Relaxed point defects in GeBeAl2GaN5 (Cmc21)

Each is one defect in a periodic cell, named by the atoms that it adds and removes. Nearby atoms may have rearranged, and its site needn't be the most stable one. Unless it was free, the lattice is the bulk crystal's, which may come from another functional.

B in place of one Ge atom (Al24BBe12Ga12Ge11N60, charge -1), loosely relaxed in r2SCAN:
120
Lattice="0 0 -9.9447 9.2327 0 -4.9724 1.5388 -13.2785 0" pbc="T T T"
N 7.691 -11.564 -13.112
N 9.236 -8.949 -13.036
N 7.694 -6.096 -12.982
N 6.155 -3.408 -13.032
N 9.237 -3.413 -13.035
N 7.697 -0.933 -13.031
Be 9.268 -1.784 -12.55
Be 6.151 -1.797 -12.475
Ge 6.15 -12.444 -12.433
Ge 9.237 -12.443 -12.435
Al 7.694 -9.782 -12.407
Ga 6.151 -7.089 -12.42
Ga 9.233 -7.095 -12.422
Al 7.699 -4.282 -12.443
N 9.233 -1.707 -10.651
N 4.587 -4.298 -10.551
N 7.686 -4.327 -10.551
N 6.115 -1.705 -10.626
N 2.89 -1.616 -10.567
N 3.083 -12.559 -10.452
N 6.158 -12.344 -10.543
N 9.233 -12.345 -10.54
N 4.604 -9.905 -10.543
N 7.691 -9.87 -10.541
N 3.077 -7.19 -10.492
N 6.141 -7.179 -10.493
N 9.228 -7.183 -10.494
Be 1.565 -11.539 -9.974
Be 4.591 -11.543 -9.976
Be 7.688 -11.487 -9.986
Al 6.14 -8.999 -9.954
B 1.546 -0.819 -9.954
Ge 4.519 -0.84 -9.955
Al 3.08 -9.002 -9.95
Al 9.233 -8.992 -9.949
Ga 1.54 -6.181 -9.934
Ga 4.6 -6.161 -9.939
Ga 7.686 -6.183 -9.932
Al 6.139 -3.486 -9.925
Al 9.232 -3.487 -9.926
Al 3.029 -3.43 -9.932
Ge 7.678 -0.844 -9.949
N 1.541 -0.93 -8.29
N 1.532 -11.561 -8.146
N 4.627 -11.561 -8.144
N 7.699 -11.564 -8.139
N 9.239 -8.952 -8.061
N 3.079 -8.947 -8.062
N 6.153 -8.944 -8.064
N 3.073 -3.413 -8.062
N 6.158 -3.408 -8.059
N 9.24 -3.398 -8.055
N 4.619 -0.935 -8.058
N 7.705 -0.938 -8.051
N 1.539 -6.1 -8.007
N 4.615 -6.092 -8.011
N 7.697 -6.093 -8.005
Ge 3.08 -12.501 -7.562
Be 3.044 -1.785 -7.576
Ge 6.157 -12.445 -7.465
Ge 9.243 -12.443 -7.458
Al 1.539 -4.289 -7.468
Al 4.613 -4.28 -7.47
Al 7.703 -4.278 -7.465
Be 6.163 -1.797 -7.501
Be 9.298 -1.784 -7.462
Al 1.543 -9.79 -7.433
Al 4.615 -9.79 -7.433
Al 7.695 -9.781 -7.435
Ga 3.079 -7.093 -7.449
Ga 6.154 -7.088 -7.449
Ga 9.236 -7.096 -7.446
N 3.079 -1.707 -5.681
N 6.199 -1.705 -5.655
N 3.08 -12.359 -5.635
N 6.16 -12.347 -5.569
N 9.236 -12.343 -5.569
N 1.542 -9.874 -5.565
N 4.62 -9.872 -5.565
N 7.697 -9.873 -5.57
N 1.539 -4.332 -5.579
N 4.625 -4.322 -5.579
N 7.727 -4.302 -5.578
N 3.081 -7.18 -5.522
N 6.162 -7.172 -5.521
N 9.238 -7.191 -5.521
Be 1.562 -11.495 -5.027
Be 4.601 -11.495 -5.026
Be 7.701 -11.488 -5.014
Al 3.08 -8.988 -4.977
Al 6.16 -8.985 -4.977
Al 9.245 -9.005 -4.98
Ga 1.538 -6.185 -4.964
Ga 4.62 -6.176 -4.961
Ga 7.709 -6.165 -4.966
Al 3.078 -3.485 -4.954
Al 6.174 -3.487 -4.953
Al 9.283 -3.429 -4.96
Ge 1.54 -0.828 -4.99
Ge 4.636 -0.846 -4.979
Ge 7.797 -0.841 -4.983
N 1.566 -11.587 -3.152
N 4.593 -11.587 -3.153
N 3.079 -8.944 -3.092
N 6.151 -8.948 -3.089
N 3.071 -3.398 -3.083
N 1.54 -0.947 -3.111
N 4.612 -0.939 -3.08
N 1.539 -6.101 -3.04
N 4.613 -6.089 -3.034
Al 1.549 -9.799 -2.463
Al 4.609 -9.798 -2.464
Ga 3.078 -7.093 -2.473
Al 1.54 -4.294 -2.493
Al 4.61 -4.276 -2.493
Be 3.013 -1.787 -2.489
Ge 3.08 -12.506 -2.395
N 1.554 -9.903 -0.597
N 1.539 -4.347 -0.614
N 0.191 -1.615 -0.622

B in place of one Ge atom (Al24BBe12Ga12Ge11N60, charge +1), loosely relaxed in r2SCAN:
120
Lattice="0 0 -9.9447 9.2327 0 -4.9724 1.5388 -13.2785 0" pbc="T T T"
Be 10.368 -11.302 -14.808
N 7.705 -11.553 -13.113
N 9.233 -8.934 -13.032
N 7.683 -6.097 -12.978
N 6.147 -3.402 -13.024
N 9.221 -3.42 -13.024
N 7.673 -0.934 -13.007
Be 6.138 -1.804 -12.47
Be 9.217 -1.809 -12.514
Ge 6.182 -12.434 -12.44
Ge 9.224 -12.449 -12.405
Al 7.693 -9.764 -12.399
Ga 6.141 -7.092 -12.423
Ga 9.224 -7.081 -12.407
Al 7.682 -4.293 -12.432
N 9.208 -1.729 -10.664
N 2.812 -1.184 -10.684
N 3.628 -13.056 -10.591
N 4.588 -4.299 -10.553
N 6.113 -1.706 -10.617
N 6.274 -12.305 -10.545
N 9.264 -12.345 -10.519
N 4.597 -9.952 -10.54
N 7.703 -9.859 -10.537
N 3.068 -7.204 -10.488
N 6.137 -7.191 -10.497
N 9.229 -7.178 -10.485
N 7.673 -4.334 -10.543
Be 4.795 -11.552 -9.96
Be 7.744 -11.462 -9.98
Al 6.144 -9.004 -9.952
Al 3.077 -9.019 -9.935
Al 9.237 -8.982 -9.937
Ga 1.527 -6.204 -9.927
Ga 4.607 -6.202 -9.93
Ga 7.679 -6.191 -9.929
Al 3.033 -3.636 -9.867
Al 6.142 -3.492 -9.91
Al 9.219 -3.504 -9.918
Ge 4.605 -0.77 -9.931
Ge 7.689 -0.848 -9.936
B 1.394 -0.944 -9.829
N 1.485 -0.951 -8.264
N 4.637 -11.572 -8.166
N 1.503 -11.549 -8.166
N 7.718 -11.564 -8.126
N 3.075 -8.951 -8.057
N 6.149 -8.95 -8.065
N 9.245 -8.956 -8.05
N 3.067 -3.399 -8.067
N 4.612 -0.928 -8.056
N 1.537 -6.093 -8.006
N 4.608 -6.088 -8.01
N 7.686 -6.097 -8.005
N 6.149 -3.403 -8.05
N 9.226 -3.401 -8.047
N 7.705 -0.94 -8.036
Ge 3.074 -12.487 -7.588
Be 3.057 -1.784 -7.565
Ge 6.169 -12.433 -7.452
Ga 9.229 -7.088 -7.454
Al 4.62 -4.286 -7.45
Al 7.691 -4.288 -7.461
Be 6.171 -1.805 -7.487
Be 9.279 -1.8 -7.491
Ge 9.25 -12.446 -7.446
Al 1.537 -9.763 -7.412
Al 4.613 -9.785 -7.431
Al 7.694 -9.771 -7.431
Ga 3.075 -7.092 -7.439
Ga 6.147 -7.092 -7.444
Al 1.517 -4.292 -7.448
N 3.075 -12.366 -5.67
N 3.085 -1.714 -5.705
N 6.194 -1.699 -5.65
N 6.156 -12.341 -5.566
N 9.219 -12.34 -5.551
N 1.542 -9.884 -5.551
N 4.614 -9.879 -5.567
N 7.688 -9.863 -5.562
N 1.536 -4.328 -5.567
N 4.613 -4.321 -5.569
N 7.707 -4.298 -5.576
N 9.385 -1.618 -5.552
N 3.075 -7.186 -5.516
N 6.149 -7.172 -5.518
N 9.216 -7.158 -5.528
Be 1.576 -11.5 -5.051
Ge 1.525 -0.853 -5.063
Be 4.611 -11.49 -5.048
Be 7.651 -11.467 -5.004
Al 3.08 -8.989 -4.965
Al 6.144 -8.979 -4.971
Al 9.199 -8.934 -4.97
Ga 1.538 -6.187 -4.955
Ga 4.608 -6.18 -4.954
Ga 7.682 -6.155 -4.959
Ge 4.628 -0.843 -4.988
Al 3.073 -3.487 -4.945
Al 6.161 -3.489 -4.944
Al 9.248 -3.452 -4.941
Ge 7.755 -0.84 -4.946
N 4.618 -11.596 -3.167
N 1.527 -0.989 -3.197
N 1.605 -11.613 -3.09
N 3.075 -8.953 -3.076
N 6.142 -8.953 -3.083
N 3.068 -3.376 -3.063
N 4.601 -0.931 -3.089
N 1.537 -6.094 -3.032
N 4.603 -6.086 -3.028
Be 3.015 -1.747 -2.611
Ge 3.144 -12.572 -2.508
Al 1.549 -9.799 -2.452
Al 4.607 -9.805 -2.465
Ga 3.072 -7.095 -2.471
Al 1.531 -4.289 -2.501
Al 4.607 -4.277 -2.5
N 1.509 -9.884 -0.576
N 1.521 -4.335 -0.617
